Relaxed surfaces of SiTaW2 (P4/nmm)

Miller indices refer to the conventional cell with roughly a = 3.2 Å, c = 11.9 Å. A slab's termination, or an adsorbate's site, needn't be the most stable one. Unless it was free, the lattice is the bulk crystal's, which may come from another functional.

A (001) slab (2 Si, 2 Ta and 4 W atoms), relaxed in r2SCAN:
8
Lattice="3.2193 0 0 0 3.2193 0 0 0 25.5327" pbc="T T F"
Si 2.414 2.414 7.658
Ta 0.805 0.805 8.833
W 2.414 2.414 10.444
W 0.805 0.805 11.992
W 2.414 2.414 13.541
W 0.805 0.805 15.089
Ta 2.414 2.414 16.7
Si 0.805 0.805 17.875

A (001) slab with H2O added as an adsorbate (2 H, 1 O, 8 Si, 8 Ta and 16 W atoms), relaxed in r2SCAN with the first 16 atoms held:
35
Lattice="6.4386 0 0 0 6.4386 0 0 0 25.5327" pbc="T T F"
Si 2.414 2.414 6.408
Si 5.634 2.414 6.408
Si 2.414 5.634 6.408
Si 5.634 5.634 6.408
Ta 0.805 0.805 7.583
Ta 4.024 0.805 7.583
Ta 0.805 4.024 7.583
Ta 4.024 4.024 7.583
W 2.414 2.414 9.194
W 5.634 2.414 9.194
W 2.414 5.634 9.194
W 5.634 5.634 9.194
W 0.805 0.805 10.742
W 4.024 0.805 10.742
W 0.805 4.024 10.742
W 4.024 4.024 10.742
W 2.419 2.418 12.288
W 5.63 2.419 12.29
W 2.419 5.63 12.291
W 5.63 5.63 12.291
W 0.803 0.803 13.804
W 4.025 4.025 13.843
W 4.024 0.803 13.862
W 0.804 4.024 13.862
Ta 2.415 2.415 15.434
Ta 5.637 2.414 15.454
Ta 2.414 5.636 15.456
Ta 5.636 5.635 15.457
Si 0.805 0.805 16.573
Si 4.02 0.808 16.681
Si 0.808 4.02 16.686
Si 4.024 4.022 16.656
O 1.02 1.043 18.707
H 1.977 0.893 18.789
H 0.912 2.008 18.763

A (001) slab with H2O added as an adsorbate (2 H, 1 O, 8 Si, 8 Ta and 16 W atoms), relaxed in r2SCAN with the first 16 atoms held:
35
Lattice="6.4386 0 0 0 6.4386 0 0 0 25.5327" pbc="T T F"
Si 2.414 2.414 6.408
Si 5.634 2.414 6.408
Si 2.414 5.634 6.408
Si 5.634 5.634 6.408
Ta 0.805 0.805 7.583
Ta 4.024 0.805 7.583
Ta 0.805 4.024 7.583
Ta 4.024 4.024 7.583
W 2.414 2.414 9.194
W 5.634 2.414 9.194
W 2.414 5.634 9.194
W 5.634 5.634 9.194
W 0.805 0.805 10.742
W 4.024 0.805 10.742
W 0.805 4.024 10.742
W 4.024 4.024 10.742
W 2.416 2.415 12.29
W 5.632 2.416 12.29
W 2.416 5.633 12.29
W 5.632 5.633 12.289
W 0.805 0.805 13.835
W 4.023 0.804 13.841
W 0.804 4.024 13.839
W 4.024 4.024 13.848
Ta 5.634 2.412 15.449
Ta 5.635 5.635 15.444
Ta 2.417 2.418 15.451
Ta 2.413 5.634 15.451
Si 0.807 0.808 16.607
Si 4.024 0.8 16.628
Si 0.799 4.023 16.617
Si 4.031 4.03 16.656
H 2.694 2.711 18.953
O 2.107 2.218 19.538
H 2.699 1.665 20.055

A (001) slab with NH3 added as an adsorbate (3 H, 1 N, 8 Si, 8 Ta and 16 W atoms), relaxed in r2SCAN with the first 16 atoms held:
36
Lattice="6.4386 0 0 0 6.4386 0 0 0 25.5327" pbc="T T F"
Si 2.414 2.414 6.408
Si 5.634 2.414 6.408
Si 2.414 5.634 6.408
Si 5.634 5.634 6.408
Ta 0.805 0.805 7.583
Ta 4.024 0.805 7.583
Ta 0.805 4.024 7.583
Ta 4.024 4.024 7.583
W 2.414 2.414 9.194
W 5.634 2.414 9.194
W 2.414 5.634 9.194
W 5.634 5.634 9.194
W 0.805 0.805 10.742
W 4.024 0.805 10.742
W 0.805 4.024 10.742
W 4.024 4.024 10.742
W 2.417 2.418 12.29
W 5.629 2.418 12.29
W 2.417 5.63 12.29
W 5.629 5.63 12.29
W 0.803 0.805 13.808
W 4.023 4.024 13.843
W 4.023 0.805 13.864
W 0.804 4.024 13.864
Ta 2.412 2.414 15.446
Ta 5.633 2.414 15.447
Ta 2.412 5.634 15.446
Ta 5.633 5.634 15.447
Si 0.802 0.805 16.598
Si 4.023 0.805 16.692
Si 0.803 4.024 16.69
Si 4.024 4.024 16.663
N 0.773 0.805 18.597
H 6.238 0.805 18.895
H 1.239 1.639 18.943
H 1.239 6.41 18.943

A (001) slab with NH3 added as an adsorbate (3 H, 1 N, 8 Si, 8 Ta and 16 W atoms), relaxed in r2SCAN with the first 16 atoms held:
36
Lattice="6.4386 0 0 0 6.4386 0 0 0 25.5327" pbc="T T F"
Si 2.414 2.414 6.408
Si 5.634 2.414 6.408
Si 2.414 5.634 6.408
Si 5.634 5.634 6.408
Ta 0.805 0.805 7.583
Ta 4.024 0.805 7.583
Ta 0.805 4.024 7.583
Ta 4.024 4.024 7.583
W 2.414 2.414 9.194
W 5.634 2.414 9.194
W 2.414 5.634 9.194
W 5.634 5.634 9.194
W 0.805 0.805 10.742
W 4.024 0.805 10.742
W 0.805 4.024 10.742
W 4.024 4.024 10.742
W 2.415 2.414 12.285
W 5.635 2.414 12.332
W 2.414 5.634 12.258
W 5.634 5.634 12.285
W 0.769 0.839 13.846
W 4.06 0.84 13.847
W 0.769 3.988 13.846
W 4.06 3.988 13.847
Ta 2.413 5.632 15.22
Ta 2.416 2.414 15.432
Ta 5.636 5.633 15.433
Ta 5.627 2.411 15.955
Si 0.935 0.676 16.615
Si 3.892 0.67 16.615
Si 0.935 4.152 16.618
Si 3.892 4.157 16.617
N 5.578 2.381 18.42
H 5.887 1.483 18.776
H 4.644 2.571 18.766
H 6.207 3.099 18.771
